Relaxed crystal structures

ScTaN2 (P4/mmm), relaxed in r2SCAN:
{"group": "P4/mmm", "cell": {"a": 3.131, "c": 4.391}, "sites": [["Ta", "1a", 0, 0, 0], ["Sc", "1d", 0.5, 0.5, 0.5], ["N", "1c", 0.5, 0.5, 0], ["N", "1b", 0, 0, 0.5]]}
